Relaxed structures from a DFT study of an O vacancy near the interface of amorphous HfO2 on amorphous In2O3

They can include metastable forms and reference structures, such as a clean host or a free molecule. Learned potentials proposed many of the starting structures, and made any amorphous part.

A reaction's end (Hf40In52O157), relaxed in r2SCAN:
249
Lattice="11 0 0 0 11 0 0 0 26.2338" pbc="T T T"
O 10.918 9.518 0.019
O 5.91 9.515 0.135
Hf 7.663 8.139 0.239
Hf 5.419 5.595 0.276
O 9.505 7.21 0.307
O 0.002 4.592 0.4
O 1.086 0.895 0.519
O 3.76 6.607 0.476
In 9.84 0.24 0.716
O 7.752 0.854 0.739
O 2.704 3.784 0.943
In 1.692 5.819 0.891
O 2.822 9.782 1.069
In 5.738 0.376 1.371
In 0.768 2.93 1.375
O 3.79 1.343 1.576
O 6.351 7.203 1.552
In 4.321 8.393 1.574
O 8.616 9.35 1.667
O 9.887 2.043 1.877
In 7.92 2.974 2.045
O 5.514 4.654 2.015
In 10.669 8.418 1.98
O 1.541 7.491 2.191
In 2.13 0.204 2.463
O 6.118 2.035 2.619
In 4.19 3.116 2.714
O 8.206 4.899 2.849
O 1.014 4.929 2.869
O 5.438 9.965 2.971
O 0.135 10.322 3.022
O 1.377 2.045 3.238
In 7.407 9.279 3.348
In 6.389 5.986 3.44
O 4.263 7.426 3.488
In 10.077 5.389 3.594
O 10.077 7.515 3.796
In 10.257 1.526 3.919
In 2.319 6.533 3.897
O 8.229 2.186 4.114
O 3.489 4.541 4.175
O 7.174 7.612 4.436
O 2.639 10.605 4.474
In 6.343 1.104 4.62
O 4.36 2.035 4.644
O 10.448 3.52 4.713
In 1.574 3.668 4.652
In 4.186 9.064 4.894
O 7.824 10.579 4.886
In 0.739 9.661 5.035
O 6.387 5.04 5.395
O 2.201 8.136 5.354
In 8.272 3.652 5.636
O 1.303 5.631 5.603
O 10.658 0.534 5.679
O 9.208 5.541 5.656
In 8.928 7.572 5.653
In 4.757 3.758 5.845
In 3.183 0.89 6.14
O 5.067 10.693 6.125
O 6.668 2.447 6.3
O 1.814 2.575 6.409
O 10.316 8.963 6.477
O 4.581 7.92 6.678
In 8.935 10.608 6.658
In 10.763 5.003 6.995
In 2.627 6.787 7.062
In 6.001 6.352 7.16
O 7.535 7.928 7.17
O 4.162 5.213 7.285
O 9.636 3.172 7.427
In 0.311 1.626 7.529
O 4.178 2.347 7.478
O 1.845 10.919 7.615
In 5.972 1.399 7.94
In 5.69 9.349 7.89
O 7.366 10.782 8.098
O 1.549 5.056 8.163
O 10.052 6.502 8.284
O 10.083 0.158 8.396
In 2.952 3.64 8.561
O 7.282 5.155 8.596
O 1.671 7.752 8.63
In 0.346 9.335 8.561
O 4.675 10.961 9.041
In 8.24 7.207 9.076
O 5.945 7.654 9.127
O 1.484 2.195 9.368
In 8.701 3.532 9.353
In 2.631 0.367 9.616
O 6.614 2.387 9.669
In 0.651 6.122 9.699
O 9.543 8.885 9.69
In 8.599 10.833 9.989
O 10.417 4.434 10.056
O 4.038 4.173 10.212
In 6.028 4.493 10.176
O 1.286 10.034 10.481
O 9.337 1.831 10.651
In 5.547 0.83 10.908
O 6.642 10.01 10.906
In 0.351 2.908 11.082
O 7.912 7.327 11.193
In 5.662 8.01 11.174
O 7.821 4.277 11.324
O 3.566 7.43 11.252
O 3.565 1.114 11.386
O 0.462 7.164 11.469
O 1.673 4.712 11.576
O 5.723 5.904 11.745
In 9.686 8.285 11.79
In 2 8.618 11.822
In 3.648 5.415 11.951
O 9.021 10.297 12.061
In 8.269 2.588 12.425
O 6.71 1.204 12.548
O 0.951 1.609 12.743
In 7.665 5.881 12.728
O 10.224 3.683 12.903
In 0.21 5.513 12.925
In 3.03 2.255 13.057
O 4.466 3.697 13.129
In 10.532 0.037 13.226
O 5.817 8.652 13.228
In 7.177 10.245 13.19
O 0.179 9.064 13.307
O 9.502 6.802 13.409
O 3.095 9.048 13.555
O 9.263 1.556 14.014
O 7.21 3.499 14.188
O 1.618 3.905 14.246
O 3.971 6.075 14.175
O 3.629 1.014 14.629
Hf 0.116 2.657 14.592
O 6.719 6.029 14.576
O 0.768 6.411 14.749
Hf 4.51 8.079 14.711
O 8.67 9.219 14.694
Hf 5.406 4.321 14.79
In 2.225 10.415 14.808
O 0.487 0.533 15.125
Hf 10.42 8.02 15.074
O 6.878 0.342 15.155
Hf 2.424 5.495 15.509
Hf 7.937 2.199 15.596
O 9.69 3.639 15.657
O 1.179 8.802 15.719
O 3.594 3.844 15.932
O 6.123 8.397 15.902
O 3.837 9.745 16.085
Hf 4.927 0.6 16.177
O 5.905 2.593 16.265
O 9.243 6.533 16.291
Hf 7.143 6.824 16.43
O 3.33 7.161 16.351
Hf 8.068 10.065 16.452
O 9.124 0.817 16.58
O 0.887 2.432 16.608
O 5.71 5.348 16.706
O 10.059 9.404 16.885
Hf 0.084 0.713 17.333
Hf 9.407 4.735 17.281
O 1.75 5.051 17.387
Hf 2.25 8.502 17.36
O 8.057 3.223 17.468
O 6.24 10.685 17.486
Hf 2.576 3.109 17.606
O 3.699 1.156 17.653
O 7.854 8.353 17.749
O 1.542 10.41 17.843
Hf 6.26 3.969 17.975
O 0.646 7.478 18.213
O 7.649 5.605 18.271
O 4.405 3.46 18.507
O 10.619 4.428 18.793
Hf 9.873 8.592 18.75
O 8.49 10.346 18.807
O 1.52 1.641 18.944
O 10.095 1.484 19.015
Hf 6.588 9.605 19.09
O 3.144 9.017 19.181
Hf 2.938 0.123 19.336
Hf 1.225 5.79 19.377
O 5.852 7.768 19.382
O 2.154 3.859 19.649
O 3.141 6.256 19.633
O 4.975 10.598 19.938
O 9.017 7.218 19.956
Hf 0.24 2.858 20.066
O 6.158 4.382 20.103
Hf 7.13 6.323 20.242
O 10.535 9.803 20.224
Hf 8.995 0.498 20.409
Hf 4.124 3.599 20.461
Hf 4.015 7.703 20.502
O 7.26 1.696 20.561
O 3.746 1.658 20.768
O 0.556 7.29 20.804
O 7.235 10.12 21.045
O 0.29 4.807 21.209
O 8.514 5.036 21.193
O 1.968 10.709 21.218
O 9.613 2.397 21.333
Hf 5.709 0.653 21.526
O 5.425 6.622 21.515
Hf 0.866 9.062 21.747
Hf 7.579 3.381 21.777
Hf 9.884 6.472 21.81
O 1.131 2.311 21.882
O 3.359 4.589 22.013
O 7.824 7.403 22.128
O 2.841 8.124 22.087
O 5.501 2.713 22.195
O 9.387 0.001 22.361
O 10.055 8.42 22.668
O 4.295 10.91 22.715
Hf 2.541 1.018 22.777
Hf 1.414 4.221 22.854
Hf 8.071 9.473 22.884
O 6.599 4.788 23.098
Hf 10.276 1.665 23.286
O 1.341 6.081 23.328
Hf 6.303 6.827 23.37
O 6.85 0.248 23.486
O 8.302 2.722 23.501
Hf 4.709 4.155 23.507
O 6.095 8.82 23.543
O 0.896 0.505 23.793
O 2.931 2.936 23.852
O 9.647 6.172 23.893
O 1.149 8.96 23.864
O 10.906 3.494 23.99
O 4.402 6.16 24.047
Hf 2.684 7.394 24.075
Hf 5.076 10.345 24.561
O 3.2 0.521 24.827
Hf 10.464 7.91 24.805
O 8.553 8.955 24.789
O 3.535 9.025 24.904
O 9.428 1.009 25.011
Hf 7.513 1.716 25.119
In 9.507 4.598 25.247
O 6.846 6.553 25.347
O 5.537 1.177 25.543
O 4.997 3.882 25.469
O 1.274 7.214 25.597
Hf 1.8 10.207 25.552
In 3.548 2.294 25.909
O 7.939 3.509 26.115
